Relaxed structures from a DFT study of P at the coincidence interface of Mo(110) with bcc Ta(110)

They can include metastable forms and reference structures, such as a clean host or a free molecule. Learned potentials proposed many of the starting structures, and made any amorphous part.

A periodic cell (Mo54PTa32), relaxed in r2SCAN with the first 17 atoms held:
87
Lattice="8.1857 0 0 -2.7286 7.7175 0 -0.6268 1.2572 22.9193" pbc="T T T"
Ta 3.364 1.287 19.558
Ta 6.138 2.074 19.581
Ta 0.764 3.126 19.567
Ta 3.575 4.18 19.581
Ta -1.836 4.964 19.558
Ta 0.819 6.128 19.581
Ta 3.491 6.987 19.611
Ta -2.021 7.843 19.581
Mo 5.173 5.881 21.932
Mo 1.683 8.348 21.932
Mo 3.439 3.192 22.01
Mo 6.141 3.328 22.01
Mo -0.281 5.822 22.01
Mo 2.494 5.797 21.977
Mo -1.053 8.415 22.01
Mo 4.36 8.436 21.977
Mo 0.693 3.268 22.154
Mo 3.216 0.736 1.302
Mo 0.448 0.761 1.321
Mo 5.921 0.763 1.316
Mo 2.267 3.331 1.313
Mo 4.984 3.343 1.322
Mo -0.502 3.365 1.305
Mo -1.376 5.918 1.322
Mo 1.37 5.894 1.318
Mo 4.091 5.906 1.288
Mo 1.381 2.077 3.524
Mo 4.11 2.08 3.529
Mo 6.837 2.076 3.534
Mo 0.475 4.651 3.53
Mo 3.199 4.651 3.538
Mo 5.923 4.654 3.534
Mo -0.438 7.22 3.529
Mo 2.296 7.219 3.528
Mo 5.018 7.224 3.541
Mo 0.495 0.825 5.771
Mo 3.227 0.826 5.769
Mo 5.953 0.827 5.771
Mo -0.412 3.399 5.767
Mo 2.317 3.401 5.771
Mo 5.043 3.397 5.766
Mo -1.32 5.974 5.766
Mo 1.407 5.971 5.769
Mo 4.133 5.974 5.766
Mo 1.421 2.144 8.014
Mo 4.15 2.132 7.985
Mo 6.878 2.135 7.994
Mo 0.525 4.719 7.991
Mo 3.242 4.704 7.996
Mo 5.976 4.717 7.983
Mo -0.383 7.296 7.975
Mo 2.342 7.28 8.014
Mo 5.069 7.296 7.993
Mo 0.553 0.878 10.217
Mo 3.273 0.892 10.216
Mo 5.988 0.908 10.229
Mo -0.34 3.447 10.217
Mo 2.383 3.457 10.228
Mo 5.093 3.463 10.194
Mo -1.274 6.035 10.18
Mo 1.438 6.038 10.218
Mo 4.159 6.053 10.216
P 6.013 4.763 12.117
Ta 7.034 2.305 12.526
Ta 0.489 4.704 12.486
Ta 3.353 4.907 12.525
Ta 5.07 7.253 12.48
Ta 1.589 2.152 12.585
Ta 4.321 2.37 12.598
Ta -0.415 7.25 12.585
Ta 2.296 7.442 12.579
Ta 6.119 4.906 14.639
Ta 3.364 1.042 14.97
Ta 6.047 1.9 15.048
Ta 0.517 3.103 15.035
Ta 0.787 5.958 14.983
Ta 3.558 6.738 15.025
Ta -2.046 7.931 14.985
Ta 3.324 3.864 15.052
Ta -0.682 4.048 17.242
Ta 4.882 5.91 17.242
Ta 7.528 1.113 17.288
Ta 2.044 2.114 17.306
Ta 4.811 3.048 17.305
Ta 2.089 5.014 17.293
Ta -0.635 6.937 17.287
Ta 2.079 7.881 17.288

A periodic cell (Mo54PTa32), relaxed in r2SCAN with the first 17 atoms held:
87
Lattice="8.1857 0 0 -2.7286 7.7175 0 -0.6268 1.2572 22.9193" pbc="T T T"
Ta 3.364 1.287 19.558
Ta 6.138 2.074 19.581
Ta 0.764 3.126 19.567
Ta 3.575 4.18 19.581
Ta -1.836 4.964 19.558
Ta 0.819 6.128 19.581
Ta 3.491 6.987 19.611
Ta -2.021 7.843 19.581
Mo 5.173 5.881 21.932
Mo 1.683 8.348 21.932
Mo 3.439 3.192 22.01
Mo 6.141 3.328 22.01
Mo -0.281 5.822 22.01
Mo 2.494 5.797 21.977
Mo -1.053 8.415 22.01
Mo 4.36 8.436 21.977
Mo 0.693 3.268 22.154
Mo 0.419 0.719 1.315
Mo 3.185 0.689 1.302
Mo 5.891 0.716 1.318
Mo -0.531 3.321 1.306
Mo 2.237 3.287 1.314
Mo 4.955 3.298 1.327
Mo -1.412 5.875 1.323
Mo 1.338 5.85 1.321
Mo 4.058 5.863 1.286
Mo 1.332 2.003 3.527
Mo 4.058 2.008 3.526
Mo 6.788 1.999 3.528
Mo 0.422 4.578 3.526
Mo 3.148 4.577 3.541
Mo 5.875 4.575 3.541
Mo -0.492 7.147 3.523
Mo 2.239 7.15 3.541
Mo 4.967 7.149 3.544
Mo 0.419 0.716 5.764
Mo 3.143 0.72 5.772
Mo 5.88 0.716 5.759
Mo -0.483 3.286 5.77
Mo 2.238 3.289 5.762
Mo 4.964 3.287 5.757
Mo -1.399 5.867 5.761
Mo 1.333 5.858 5.758
Mo 4.059 5.861 5.757
P 1.334 2.005 7.993
Mo 4.057 1.996 7.966
Mo 6.787 2.001 7.973
Mo 0.42 4.581 7.97
Mo 3.153 4.575 7.983
Mo 5.886 4.573 7.983
Mo 4.967 7.14 7.977
Mo -0.486 7.152 7.96
Mo 2.234 7.151 7.977
Mo 0.442 0.698 10.162
Mo 3.133 0.727 10.165
Mo 5.885 0.708 10.179
Mo -0.454 3.262 10.16
Mo 2.234 3.285 10.165
Mo 4.974 3.291 10.191
Mo -1.4 5.859 10.175
Mo 1.306 5.867 10.179
Mo 4.046 5.864 10.186
Mo 5.815 4.457 12.412
Ta 6.905 1.924 12.464
Ta 1.421 1.992 12.522
Ta 4.12 2.091 12.454
Ta 0.296 4.553 12.487
Ta 3.054 4.66 12.48
Ta 4.995 7.008 12.491
Ta 2.197 7.229 12.51
Ta -0.502 7.129 12.56
Ta -1.851 5.19 14.922
Ta 3.4 1.091 14.962
Ta 6.067 2.184 15.021
Ta 0.709 3.164 15.018
Ta 3.588 3.974 15.034
Ta 0.91 5.983 14.96
Ta 3.551 6.94 15.014
Ta -2.058 8.051 14.959
Ta 7.549 1.196 17.282
Ta 2.093 2.159 17.288
Ta 4.861 3.116 17.26
Ta -0.578 4.094 17.262
Ta 2.164 5.056 17.289
Ta 4.891 6.021 17.263
Ta -0.596 6.981 17.27
Ta 2.112 7.931 17.275
